Relaxed point defects in Mg2CdS3 (Fdd2)

Each is one defect in a periodic cell, named by the atoms that it adds and removes. Nearby atoms may have rearranged, and its site needn't be the most stable one. Unless it was free, the lattice is the bulk crystal's, which may come from another functional.

Mg in place of one S atom (Cd12Mg25S35, charge -3, atomic moments summing to 0.4 μB), relaxed in r2SCAN:
72
Lattice="0 0 11.4639 -12.1536 0 5.7319 0 -12.1542 5.7319" pbc="T T T"
Cd -2.007 -1.986 2.765
S -4.137 -1.986 4.196
Cd -4.024 -4.059 5.67
Mg -8.113 -3.998 5.711
Mg -4.044 -0.048 5.688
Mg -4.325 -7.989 5.807
S -1.992 -0.376 6.877
S -1.95 -11.992 6.994
S -6.118 -4.095 7.142
S -2.304 -8.164 7.162
S -1.976 -4.16 7.159
S -10.064 -4.131 7.179
S -10.106 -0.064 7.159
S -6.21 -7.972 7.251
Mg -2.016 -6.162 8.539
Mg -10.114 -2.076 8.52
Cd -6.058 -1.966 8.53
Cd -6.024 -10.156 8.562
Mg -2.03 -10.119 8.602
Mg -10.168 -6.132 8.632
Mg -1.992 -2.131 8.555
Mg -6.114 -6.005 8.666
S -12.079 -2.115 9.944
S -3.963 -10.197 10.048
S -0.061 -10.146 10.003
S -0.017 -6.287 9.961
S -12.136 -6.056 10.04
S -8.123 -6.085 10.028
S -4.033 -5.992 9.957
S -8.135 -2.012 9.962
S -3.998 -2.025 10.023
S -8.042 -10.057 10.053
S -0.229 -2.143 10.178
Cd -11.427 -8.751 10.956
Mg -12.102 -0.08 11.309
Mg -8.145 -12.09 11.414
Mg -4.05 -4.042 11.434
Mg -4.059 -0.032 11.435
Mg -0.015 -8.207 11.523
Mg -8.027 -8.066 11.468
Cd -3.891 -8.062 11.497
Cd -0.051 -4.237 11.483
Mg -12.103 -4.092 11.46
Cd -8.277 -4.028 11.559
S -6.051 -12.022 12.816
S -6.067 -0.104 12.818
S -6.031 -8.043 12.894
S -6.044 -4.048 12.862
S -1.92 -8.195 13.003
S -9.875 -7.928 13.01
S -2.152 -4.2 12.953
S -10.271 -3.866 13.03
Cd -10.099 -10.09 14.292
Mg -5.949 -10.048 14.277
Mg -6.087 -6.036 14.284
Mg -10.15 -5.915 14.304
Mg -6.145 -2.061 14.283
Cd -0.953 -10.796 14.386
Mg -1.964 -6.204 14.384
Cd -10.269 -0.952 14.847
S -7.932 -10.118 15.674
S -4.086 -6.155 15.69
S -8.09 -5.917 15.685
S -8 -1.992 15.823
S -4.193 -10.052 15.978
Mg -1.846 -9.832 16.81
Mg -8.008 -12.132 17.033
Cd -8.214 -8.037 17.113
S -10.029 -11.934 18.23
S -10.179 -8.121 18.666
Mg -10.177 -10.224 20.136
Mg -11.91 -11.961 22.591

Cd in place of one S atom (Cd13Mg24S35, charge +4), relaxed in r2SCAN:
72
Lattice="0 0 11.4639 -12.1536 0 5.7319 0 -12.1542 5.7319" pbc="T T T"
Mg -0.04 -0.696 0.606
Cd -2.151 -1.986 2.922
S -0.002 -5.917 4.183
S -4.148 -1.985 4.392
Mg -0.032 -3.951 5.649
Mg -8.072 -4.027 5.737
Cd -4.087 -4.141 5.753
Cd -0.021 -7.551 6.027
S -2.088 -12.047 7.14
S -6.048 -8.068 7.196
S -2.135 -8.078 7.174
S -6.149 -4.104 7.191
S -1.95 -4.084 7.153
S -10.052 -4.021 7.183
S -10.076 -0.095 7.156
S -1.969 -0.053 7.157
Mg -2.03 -10.069 8.576
Mg -6.083 -6.072 8.603
Mg -2.084 -6.066 8.595
Mg -10.072 -6.021 8.618
Mg -2.2 -2.202 8.603
Mg -10.028 -2.06 8.637
Cd -6.097 -2.006 8.576
Cd -5.95 -10.128 8.672
S -0.001 -6.181 9.898
S -0.072 -10.078 10.003
S -8.084 -6.17 9.981
S -4.069 -5.94 9.969
S -12.098 -1.976 9.953
S -0.067 -1.998 10.024
S -8.123 -10.137 10.084
S -3.904 -10.135 10.126
S -8.136 -2.019 10.096
S -4.041 -1.996 10.085
Mg -4.192 -12.137 11.428
Mg -8.055 -8.092 11.441
Cd -4.104 -7.959 11.448
Mg -7.935 -0.035 11.382
Mg -8.072 -12.14 11.481
Cd -8.033 -4.147 11.486
Mg -4.09 -4.019 11.455
Mg -4.099 -0.021 11.482
S -10.223 -4.159 12.818
S -6.086 -12.028 12.912
S -10.043 -8.073 12.869
S -1.929 -7.954 12.866
S -2.094 -4.037 12.882
S -6.085 -0.045 12.917
S -6.139 -8.091 12.954
S -5.994 -4.041 12.957
Cd -2.682 -9.972 13.974
Cd -10.136 -10.142 14.322
Mg -10.089 -6.092 14.316
Mg -6.062 -6.058 14.312
Mg -6.05 -2.042 14.328
Mg -6.205 -10.072 14.37
Mg -2.073 -6.005 14.35
Cd -9.885 -2.28 14.351
S -4.061 -6.166 15.704
S -8.095 -5.906 15.662
S -4.218 -10.142 15.844
S -7.974 -1.988 15.845
S -8.125 -10.141 15.863
Mg -12.146 -12.107 16.946
Mg -12.134 -8.108 17.128
Cd -8.069 -7.915 17.134
Mg -4.109 -8.075 17.185
Cd -12.137 -4.402 17.348
S -10.146 -12.056 18.581
S -10.198 -7.981 18.608
Mg -9.341 -9.95 19.549
Cd -12.094 -12.129 20.097

Cd in place of one S atom (Cd13Mg24S35, charge -2), loosely relaxed in r2SCAN:
72
Lattice="0 0 11.4639 -12.1536 0 5.7319 0 -12.1542 5.7319" pbc="T T T"
Cd -2.049 -2.011 2.887
S 0 -5.779 4.232
S -4.184 -2.033 4.283
Cd -4.019 -4.137 5.716
Mg -0.013 -3.924 5.732
Mg -4.104 -0.045 5.699
Cd -0.235 -7.982 5.822
Mg -8.085 -4.002 5.757
S -2.085 -0.208 6.983
S -10.295 -0.028 6.953
S -6.038 -8.022 7.136
S -2.073 -12.086 7.159
S -10.043 -4.062 7.212
S -6.104 -4.138 7.182
S -1.972 -4.08 7.224
S -2.308 -7.98 7.412
Cd -5.873 -10.13 8.539
Mg -10.187 -1.966 8.486
Cd -6.033 -1.994 8.541
Mg -1.985 -10.086 8.577
Mg -10.152 -6.111 8.622
Mg -6.048 -6.109 8.641
Mg -2.036 -2.027 8.565
Mg -2.07 -6.01 8.739
S -8.173 -2.01 9.904
S -7.91 -10.111 10.024
S -8.101 -6.153 9.966
S -0.083 -2.134 10.022
S -12.087 -1.945 10.024
S -3.895 -10.195 10.084
S -0.05 -10.116 10.055
S -0.004 -6.214 10.056
S -4.09 -5.994 10.117
S -3.993 -2.007 10.065
Mg -0.261 -0.008 11.203
Mg -8.01 -0.038 11.299
Mg -8.191 -12.095 11.409
Mg -8.143 -8.107 11.438
Cd -8.165 -4.072 11.425
Mg -0.025 -12.112 11.451
Cd -0.003 -4.157 11.539
Mg -4.082 -3.999 11.495
Mg -0.011 -8.182 11.558
Cd -3.904 -8.127 11.603
S -10.014 -0.027 12.637
S -6.141 -12.073 12.805
S -6.088 -0.097 12.823
S -6.134 -8.067 12.885
S -10.211 -4.054 12.928
S -2.126 -4.147 12.938
S -6.075 -4.031 12.908
S -10.01 -7.922 12.974
S -1.881 -8.272 13.11
Cd -10.213 -10.106 14.198
Mg -6.147 -10.087 14.254
Mg -6.068 -6.067 14.285
Mg -6.14 -2.033 14.308
Cd -10.15 -1.912 14.333
Mg -1.974 -6.182 14.352
Mg -10.13 -6.016 14.398
Cd -1.959 -10.775 14.899
S -8.117 -10.178 15.677
S -4.049 -6.181 15.676
S -8.06 -5.891 15.696
S -4.35 -10.122 15.84
S -8.068 -1.991 15.811
Cd -8.08 -8.034 17.072
Mg -4.051 -12.119 17.177
Mg -4.045 -8.12 17.178
S -10.091 -8.082 18.599
Mg -9.693 -10.243 19.806
Cd -11.687 -9.849 21.378

Cd in place of one S atom (Cd13Mg24S35, charge -4), loosely relaxed in r2SCAN:
72
Lattice="0 0 11.4639 -12.1536 0 5.7319 0 -12.1542 5.7319" pbc="T T T"
Mg -0.071 -0.349 0.262
S -2.142 -0.047 1.519
Cd -2.146 -2.099 2.982
S -0.04 -5.95 4.26
S -4.316 -2.071 4.293
Mg -4.114 -0.052 5.646
Cd -4.103 -4.163 5.723
Mg -0.012 -0.049 5.698
S -2.106 -0.311 6.923
S -5.948 -8.042 7.101
S -6.216 -4.114 7.141
S -2.089 -8.063 7.192
S -10.091 -4.149 7.242
S -2.027 -4.11 7.183
S -10.062 -0.249 7.322
Cd -5.954 -10.177 8.54
Mg -1.949 -10.109 8.49
Cd -6.075 -1.958 8.491
Mg -10.188 -6.197 8.63
Mg -6.132 -6.095 8.56
Mg -2.061 -6.104 8.586
Mg -2.021 -2.074 8.586
Mg -10.108 -2.19 8.717
S -8.047 -10.085 9.913
S -0.027 -6.288 9.939
S -4.115 -5.929 9.929
S -3.879 -10.2 10.007
S -0.06 -10.191 10.022
S -8.128 -6.193 9.966
S -8.079 -2.119 10.033
S -4.025 -2.013 10.004
S -12.136 -2.098 10.057
S -0.235 -2.3 10.186
Mg -7.987 -0.055 11.316
Mg -8.251 -12.073 11.385
Cd -11.948 -8.241 11.431
Mg -8.165 -8.166 11.409
Cd -4.072 -8.054 11.374
Mg -4.09 -4 11.429
Mg -0.017 -8.213 11.454
Mg -12.148 -4.068 11.52
Cd -0.064 -4.348 11.56
Cd -8.253 -4.174 11.56
S -6.14 -12.03 12.75
S -2.017 -8.023 12.803
S -6.013 -0.111 12.758
S -6.144 -8.078 12.854
S -6.05 -4.058 12.882
S -2.197 -4.178 12.96
S -10.263 -3.979 12.988
S -9.875 -7.958 13.106
Cd -1.52 -10.301 14.21
Cd -10.122 -10.177 14.295
Mg -5.982 -10.093 14.257
Mg -2.028 -6.172 14.349
Mg -6.069 -6.07 14.255
Mg -6.255 -2.035 14.268
Mg -10.124 -5.933 14.357
Cd -10.496 -0.646 15.044
S -7.945 -10.19 15.684
S -4.037 -10.148 15.679
S -4.08 -6.218 15.68
S -8.041 -5.83 15.663
S -8.175 -1.938 15.754
Cd -7.968 -8.002 16.999
Mg -3.973 -12.118 17.088
Mg -3.969 -8.203 17.122
Mg -8.187 -3.916 17.159
S -10.016 -12.059 18.259
S -10.071 -7.968 18.415
Mg -10.032 -10.026 19.702
Cd -11.722 -10.465 21.663

Cd in place of one S atom (Cd13Mg24S35, charge +3, atomic moments summing to 0.4 μB), relaxed in r2SCAN:
72
Lattice="0 0 11.4639 -12.1536 0 5.7319 0 -12.1542 5.7319" pbc="T T T"
Mg -0.03 -0.503 0.439
Cd -2.108 -2.007 2.901
S -0.001 -5.936 4.187
S -4.135 -1.976 4.361
Mg -0.004 -0.001 5.564
Cd -4.082 -4.118 5.738
Mg -8.076 -4.03 5.726
Mg -0.02 -3.972 5.668
Mg -8.064 -0.004 5.734
Cd -0.022 -7.596 6.008
S -2.086 -12.057 7.141
S -10.076 -0.092 7.142
S -1.967 -0.11 7.135
S -6.024 -8.057 7.187
S -2.127 -8.094 7.188
S -6.147 -4.099 7.188
S -1.956 -4.108 7.154
S -10.06 -4.036 7.165
Cd -5.978 -10.146 8.628
Mg -2.023 -10.091 8.597
Mg -6.081 -6.071 8.602
Mg -2.083 -6.075 8.608
Mg -10.085 -6.032 8.592
Mg -2.137 -2.171 8.569
Mg -10.06 -2.068 8.61
Cd -6.088 -1.995 8.587
S 0 -6.179 9.912
S -0.066 -10.114 10.039
S -8.095 -6.168 9.971
S -4.074 -5.965 9.984
S -12.091 -2.001 9.976
S -0.057 -1.96 9.967
S -3.933 -10.157 10.098
S -8.117 -10.138 10.084
S -8.152 -1.999 10.074
S -4.009 -2.006 10.063
Mg -8.066 -8.092 11.44
Mg -4.083 -4.021 11.447
Mg -8.03 -0.026 11.429
Mg -4.112 -12.146 11.461
Cd -4.103 -8.01 11.458
Cd -8.05 -4.123 11.469
Mg -4.098 -0.024 11.465
S -10.21 -4.163 12.837
S -6.071 -12.044 12.883
S -10.048 -8.084 12.88
S -6.149 -8.089 12.95
S -1.942 -7.985 12.873
S -2.09 -4.06 12.869
S -6 -4.046 12.942
S -6.095 -0.067 12.884
Cd -2.456 -10.034 14.103
Cd -10.136 -10.159 14.343
Mg -6.16 -10.091 14.344
Mg -10.088 -6.095 14.328
Mg -6.065 -6.059 14.311
Mg -2.063 -6.022 14.33
Cd -9.965 -2.192 14.321
Mg -6.058 -2.044 14.324
Cd -0.003 -11.709 14.631
S -4.054 -6.162 15.698
S -8.089 -5.939 15.68
S -8.091 -10.161 15.831
S -4.186 -10.14 15.832
S -8 -2.003 15.815
Mg -12.142 -8.11 17.141
Cd -8.061 -7.974 17.147
Mg -4.089 -8.081 17.177
Cd -12.143 -4.256 17.246
S -10.187 -12.102 18.609
S -10.189 -8.011 18.608
Mg -9.565 -10.001 19.696

Cd in place of one S atom (Cd13Mg24S35, charge -1, atomic moments summing to 0.4 μB), loosely relaxed in r2SCAN:
72
Lattice="0 0 11.4639 -12.1536 0 5.7319 0 -12.1542 5.7319" pbc="T T T"
Cd -2.057 -2.042 2.9
S -4.192 -2.042 4.281
Cd -4.048 -4.143 5.715
Mg -0.016 -3.907 5.73
Mg -4.13 -0.045 5.68
Mg -8.076 -3.991 5.772
S -10.318 -0.003 6.933
S -2.114 -0.269 6.975
S -5.987 -8.043 7.138
S -2.126 -12.107 7.174
S -6.111 -4.129 7.21
S -1.977 -4.129 7.195
S -10.059 -4.028 7.195
S -2.116 -8.049 7.252
Mg -10.198 -1.947 8.477
Cd -5.933 -10.145 8.565
Mg -1.997 -10.097 8.572
Mg -10.135 -6.062 8.601
Mg -6.044 -6.118 8.636
Mg -2.059 -2.108 8.551
Cd -6.06 -1.984 8.573
Mg -2.053 -6.091 8.662
S -8.21 -1.976 9.932
S -7.999 -10.105 10.042
S -8.1 -6.158 9.964
S -0.015 -6.202 10.032
S -12.142 -5.781 9.964
S -0.096 -2.098 10.005
S -12.088 -1.929 10.027
S -3.918 -10.183 10.068
S -0.067 -10.117 10.062
S -4.053 -6.05 10.072
S -3.997 -2.022 10.066
Mg -0.318 -0.029 11.267
Mg -8.185 -12.111 11.421
Cd -8.157 -4.065 11.413
Mg -8.085 -0.026 11.371
Mg -0.037 -12.108 11.468
Mg -0.018 -8.158 11.535
Mg -8.1 -8.093 11.453
Cd -0.015 -4.137 11.511
Mg -4.067 -4.044 11.459
Mg -4.117 -0.003 11.476
Cd -3.892 -8.136 11.62
Cd -12.047 -7.818 11.605
S -6.148 -12.076 12.809
S -6.111 -8.082 12.904
S -2.122 -4.158 12.928
S -10.21 -4.055 12.917
S -6.06 -4.047 12.878
S -6.138 -0.102 12.853
S -1.858 -8.282 13.123
S -9.921 -7.921 13.06
Cd -10.205 -10.141 14.248
Mg -6.138 -10.107 14.271
Mg -1.983 -6.179 14.346
Mg -6.056 -6.064 14.278
Mg -6.143 -2.064 14.302
Cd -10.139 -1.937 14.335
Mg -10.114 -5.973 14.441
Cd -2.014 -10.876 14.801
S -8.104 -10.186 15.709
S -4.045 -6.193 15.678
S -8.032 -5.876 15.708
S -4.306 -10.167 15.832
S -8.068 -1.994 15.811
Cd -8.022 -8.022 17.058
Mg -4.002 -8.145 17.158
S -10.081 -12.094 18.485
S -10.079 -7.996 18.543
Mg -9.727 -10.061 19.797
Cd -11.874 -9.771 21.352

Cd in place of one S atom (Cd13Mg24S35, charge -3, atomic moments summing to 0.3 μB), loosely relaxed in r2SCAN:
72
Lattice="0 0 11.4639 -12.1536 0 5.7319 0 -12.1542 5.7319" pbc="T T T"
Mg -0.006 -0.395 0.292
S -2.107 -0.023 1.481
Cd -2.136 -2.093 2.946
S -0.019 -6.017 4.279
S -4.29 -2.056 4.272
Cd -4.09 -4.154 5.704
Mg -4.121 -0.052 5.652
Mg -0.026 -0.069 5.681
S -2.11 -0.288 6.931
S -5.966 -8.037 7.098
S -6.203 -4.106 7.121
S -2.126 -8.07 7.224
S -10.094 -4.132 7.225
S -2.023 -4.114 7.168
S -10.049 -0.227 7.34
Cd -5.985 -10.159 8.525
Mg -1.98 -10.115 8.518
Cd -6.075 -1.966 8.488
Mg -10.175 -6.158 8.624
Mg -6.126 -6.079 8.551
Mg -2.062 -6.09 8.592
Mg -2.044 -2.082 8.563
Mg -10.102 -2.187 8.722
S -8.061 -10.074 9.934
S -0.015 -6.261 9.931
S -4.117 -5.938 9.931
S -3.933 -10.2 10.002
S -0.065 -10.192 10.021
S -8.118 -6.181 9.962
S -12.146 -2.114 10.041
S -8.073 -2.111 10.033
S -4.032 -2.019 10.008
S -0.244 -2.267 10.165
Mg -7.983 -0.05 11.314
Mg -8.238 -12.077 11.399
Mg -0.017 -8.191 11.422
Mg -8.134 -8.138 11.426
Cd -4.067 -8.052 11.379
Mg -4.099 -4.012 11.433
Cd -12.032 -8.282 11.513
Cd -0.067 -4.323 11.546
Mg -12.14 -4.095 11.506
Cd -8.249 -4.164 11.565
S -6.137 -12.031 12.763
S -2.003 -8.016 12.789
S -6.02 -0.096 12.772
S -6.128 -8.082 12.867
S -6.053 -4.063 12.895
S -2.191 -4.182 12.952
S -10.262 -3.963 12.985
S -9.893 -7.954 13.077
Cd -1.549 -10.263 14.181
Cd -10.113 -10.15 14.31
Mg -5.968 -10.095 14.267
Mg -6.069 -6.074 14.269
Mg -10.116 -5.924 14.338
Mg -6.246 -2.035 14.267
Mg -2.012 -6.173 14.354
Cd -10.475 -0.683 15.026
S -7.938 -10.17 15.699
S -4.014 -10.156 15.685
S -4.071 -6.219 15.68
S -8.052 -5.868 15.684
S -8.166 -1.933 15.756
Cd -8.009 -8.01 17.04
Mg -3.987 -12.128 17.095
Mg -3.98 -8.202 17.12
Mg -8.183 -3.923 17.149
S -10.026 -12.085 18.25
S -10.109 -7.996 18.467
Mg -9.969 -10.094 19.677
Cd -11.721 -10.474 21.641

One interstitial Mg atom (Cd24Mg49S72, charge +2), relaxed in r2SCAN:
145
Lattice="-8.1024 -12.1542 5.7319 -8.1024 12.1542 -5.7319 4.0512 -12.1542 -11.4639" pbc="T T T"
Cd -6.1 -2.005 -14.316
S -8.094 -6.107 -12.98
S 0.002 -6.149 -12.965
S -4.048 -5.958 -12.97
S -3.991 -1.983 -12.883
S -4.18 2.01 -12.823
Mg -0.033 -8.093 -11.488
Mg -7.944 -7.969 -11.485
Cd -4.019 -8.021 -11.485
Cd -8.086 -4.041 -11.455
Mg -4.053 -4.012 -11.486
Mg -10.16 -10.11 -11.402
Mg -8.11 0.014 -11.443
Mg -4.074 -0.017 -11.421
S -10.139 -12.157 -10.136
S -2.032 -12.229 -10.082
S -6.039 -12.064 -10.067
S 1.983 -12.07 -10.072
S -10.065 -8.123 -10.074
S -6.096 -0.095 -10.063
S -6.089 -8.073 -9.979
S 1.908 -8.085 -9.977
S -1.961 -8.044 -10.018
S -10.198 -4.129 -10.04
S -6.001 -4.052 -10.004
S -2.097 -4.091 -10.038
S -6.029 4.092 -10.008
Mg -10.138 -14.219 -8.59
Cd -6.051 -14.157 -8.584
Mg -2.035 -14.185 -8.616
Cd -2.033 -10.158 -8.591
Mg -6.029 -10.101 -8.607
Mg 1.99 -10.118 -8.603
Mg -10.132 -6.05 -8.573
Mg -2.03 -6.06 -8.596
Mg -6.047 -6.047 -8.589
Cd -10.117 -2.003 -8.606
Mg -6.084 -2.044 -8.593
Cd -2.03 -1.987 -8.602
Cd -6.089 1.983 -8.58
Mg -6.083 6.064 -8.587
Cd -10.122 -10.157 -8.286
S -4.052 -18.075 -7.269
S -8.173 -14.1 -7.18
S -0.083 -14.107 -7.155
S -12.157 -6.203 -7.245
S -4.04 -6.163 -7.212
S -8.103 -6.011 -7.244
S -0.015 -5.988 -7.216
S -4.118 -1.972 -7.154
S -3.979 1.972 -7.154
S -8.107 5.965 -7.219
S -3.977 -14.144 -7.128
S -7.963 -10.168 -7.109
S 0.055 -10.171 -7.148
S -4.106 -10.132 -7.12
S -8.043 -2.026 -7.129
S -8.176 2.005 -7.116
Cd -4.244 -20.027 -5.758
Cd -12.147 -4.115 -5.755
Mg -8.107 -4.049 -5.76
Mg -0.015 -4.037 -5.751
Cd -8.111 -16.223 -5.747
Mg -4.062 -16.144 -5.741
Mg -8.084 -12.168 -5.69
Mg -4.045 -12.139 -5.72
Mg -12.177 -8.105 -5.707
Mg -4.035 -8.111 -5.734
Cd -0.019 -8.056 -5.723
Cd -8.085 -8.028 -5.684
Cd -4.05 -4.086 -5.737
Mg -8.1 -0.012 -5.741
Mg -4.057 -0.001 -5.73
Mg -8.096 4.023 -5.74
Cd -4.063 4.08 -5.738
Cd -8.106 8.024 -5.746
S -10.127 -12.062 -4.36
S -10.149 -0.109 -4.356
S -2.014 -0.094 -4.352
S -6.078 0.103 -4.352
S -6.02 -16.221 -4.285
S -6.067 -12.253 -4.337
S -2.025 -12.075 -4.339
S -10.198 -8.097 -4.276
S -2.092 -8.096 -4.253
S -5.991 -8.044 -4.274
S -14.244 -4.137 -4.318
S -10.064 -4.091 -4.292
S -6.152 -4.103 -4.306
S -1.964 -4.073 -4.278
S -10.082 4.117 -4.292
S -6.143 4.078 -4.259
S -10.2 8.071 -4.314
S -6.014 8.126 -4.288
Cd -10.029 1.983 -2.958
Cd -2.142 1.996 -2.953
Mg -6.105 -18.204 -2.856
Mg -6.085 -14.21 -2.878
Cd -6.082 -10.167 -2.87
Mg -10.127 -10.112 -2.88
Mg -2.016 -10.117 -2.874
Mg -10.135 -6.085 -2.876
Mg -6.075 -6.061 -2.86
Mg -2.027 -6.078 -2.877
Mg -10.114 -2.083 -2.907
Mg -2.057 -2.07 -2.902
Cd -14.175 -2.03 -2.921
Cd -6.078 -1.99 -2.894
Mg -6.08 2.054 -2.884
Mg -10.112 6.11 -2.884
Mg -6.073 6.104 -2.886
S -8.108 -6.156 -1.501
S -12.158 -6.005 -1.49
S -4.05 -5.966 -1.494
S -0.068 -2.035 -1.478
S -8.043 -14.179 -1.411
S -4.116 -14.16 -1.44
S -3.985 -10.184 -1.429
S -8.171 -10.136 -1.407
S -12.089 -2.059 -1.449
S -8.172 -1.966 -1.445
S -3.995 -1.999 -1.418
S -12.266 2.026 -1.363
S -8.042 1.99 -1.412
S -4.121 2.027 -1.39
Cd -4.049 -8.053 -0.054
Mg -8.114 -12.162 -0.045
Mg -4.048 -12.176 -0.037
Mg -8.102 -8.108 -0.047
Mg -12.158 -4.06 -0.029
Cd -8.095 -4.079 -0.027
Mg -4.063 -4.013 -0.03
Mg -12.008 -0.133 -0.028
Mg -0.157 -0.146 -0.032
Mg -8.081 -0.009 -0.005
Mg -4.085 -0.006 -0.014
S -6.078 -12.103 1.339
S -6.14 -8.057 1.432
S -10.045 -8.037 1.44
S -10.197 -4.078 1.414
S -6.015 -4.037 1.446
Mg -6.079 -10.111 2.675
Mg -10.152 -6.042 2.838
Mg -6.062 -6.044 2.822
S -8.004 -10.171 4.334

One Mg vacancy (Cd24Mg47S72, charge -2), relaxed in r2SCAN:
143
Lattice="-8.1024 -12.1542 5.7319 -8.1024 12.1542 -5.7319 4.0512 -12.1542 -11.4639" pbc="T T T"
Cd -6.052 -1.879 -14.439
S -8.098 -6.179 -12.959
S 0.001 -6.179 -12.958
S -4.053 -5.99 -12.954
S -3.994 -2.015 -12.876
Mg -8.122 -8.138 -11.476
Cd -4.05 -8.07 -11.476
Mg 0.036 -8.146 -11.482
Cd -8.097 -4.087 -11.496
Mg -4.057 -4.015 -11.501
Mg -4.05 0.005 -11.513
Mg -8.168 -12.162 -11.44
Mg 0.065 -12.142 -11.439
S -10.135 -12.275 -10.123
S -2.037 -12.253 -10.105
S -6.066 -12.058 -10.104
S 2.031 -12.028 -10.121
S -6.077 -0.086 -10.098
S -10.067 -8.053 -10.022
S -6.141 -8.093 -10.007
S -1.948 -8.055 -10.033
S 1.976 -8.075 -10.004
S -10.195 -4.101 -10.034
S -6.011 -4.066 -10.006
S -2.096 -4.104 -10.03
S -6.003 4.119 -10.028
Mg -10.145 -14.144 -8.669
Cd -10.157 -10.27 -8.705
Mg 2.041 -10.158 -8.67
Mg -2.019 -14.194 -8.618
Cd -6.091 -14.128 -8.621
Cd -2.006 -10.186 -8.623
Mg -6.083 -10.12 -8.619
Mg -10.132 -6.094 -8.614
Mg -6.08 -6.081 -8.615
Mg -2.019 -6.081 -8.603
Cd -10.123 -1.986 -8.622
Mg -6.079 -2.04 -8.627
Cd -2.019 -1.982 -8.612
Cd -6.077 1.997 -8.618
Mg -6.088 6.101 -8.597
S -4.054 -18.14 -7.222
S -8.172 -14.139 -7.161
S -0.058 -14.135 -7.172
S -8.045 -10.17 -7.173
S 0.07 -10.16 -7.158
S -12.147 -6.158 -7.221
S -4.05 -6.167 -7.229
S -8.105 -5.981 -7.226
S 0.002 -5.972 -7.225
S -4.123 -1.97 -7.169
S -3.985 1.982 -7.168
S -8.1 5.993 -7.221
S -3.991 -14.167 -7.146
S -12.215 -10.126 -7.143
S -4.108 -10.137 -7.149
S -8.035 -2.01 -7.145
S -8.166 2.02 -7.145
Cd -4.046 -20.328 -5.805
Cd -8.096 -16.249 -5.754
Mg -4.058 -16.195 -5.761
Mg -4.05 -12.153 -5.758
Mg 0.007 -12.156 -5.76
Mg -8.107 -12.149 -5.759
Mg -12.146 -8.129 -5.763
Cd -8.112 -8.076 -5.754
Mg -4.044 -8.124 -5.755
Mg -8.109 -4.031 -5.752
Mg -8.094 4.051 -5.755
Cd -8.108 8.181 -5.801
Cd 0.002 -8.057 -5.745
Cd -12.163 -4.083 -5.733
Cd -4.04 -4.085 -5.735
Mg 0.002 -4.022 -5.735
Mg -8.101 0.007 -5.746
Mg -4.036 0.007 -5.723
Cd -4.045 4.101 -5.73
S -6.079 -12.242 -4.369
S -10.127 -12.059 -4.365
S -2.02 -12.056 -4.371
S -10.123 -0.091 -4.369
S -2.033 -0.087 -4.362
S -6.078 0.091 -4.369
S -6.009 -16.21 -4.271
S -10.194 -8.082 -4.267
S -2.092 -8.08 -4.273
S -6.008 -8.047 -4.301
S -14.243 -4.081 -4.292
S -10.059 -4.062 -4.277
S -6.149 -4.1 -4.302
S -1.963 -4.058 -4.276
S -10.056 4.104 -4.305
S -6.144 4.065 -4.276
S -10.19 8.058 -4.292
S -6.024 8.084 -4.276
Mg -6.069 -18.239 -2.887
Mg -6.083 -14.193 -2.886
Cd -6.082 -10.166 -2.879
Mg -10.122 -10.109 -2.886
Mg -2.017 -10.104 -2.893
Mg -10.133 -6.07 -2.868
Mg -6.074 -6.072 -2.864
Mg -2.013 -6.061 -2.869
Mg -10.154 -2.04 -2.88
Cd -6.056 -1.981 -2.861
Cd -10.149 1.991 -2.869
Mg -6.05 2.047 -2.883
Mg -10.127 6.096 -2.881
Mg -6.076 6.093 -2.888
Cd -14.28 -1.956 -2.787
Mg -1.968 -2.028 -2.836
Cd -1.922 1.965 -2.786
S -8.099 -6.17 -1.492
S -12.16 -5.978 -1.493
S -4.051 -5.98 -1.496
S -8.036 -14.159 -1.408
S -4.113 -14.121 -1.441
S -3.978 -10.174 -1.443
S -8.165 -10.141 -1.41
S -12.091 -2.013 -1.421
S -8.176 -1.98 -1.444
S -3.988 -2.014 -1.407
S -0.095 -1.894 -1.384
S -12.214 2.014 -1.41
S -8.029 1.974 -1.446
S -4.113 2.013 -1.423
Mg -8.1 -12.15 0.019
Mg -4.059 -12.149 0.006
Mg -8.101 -8.125 -0.002
Cd -4.059 -8.057 -0.005
Cd -8.103 -4.086 -0.001
Mg -12.183 -4.007 -0.015
Mg -4.034 -4.018 -0.008
Mg -8.103 -0.001 -0.008
S -6.064 -12.062 1.367
S -10.062 -8.064 1.438
S -10.203 -4.102 1.431
S -6.137 -8.091 1.455
S -6.012 -4.066 1.457
Mg -6.131 -10.121 2.894
Mg -10.12 -6.087 2.863
Mg -6.086 -6.082 2.86
S -8.003 -10.257 4.346
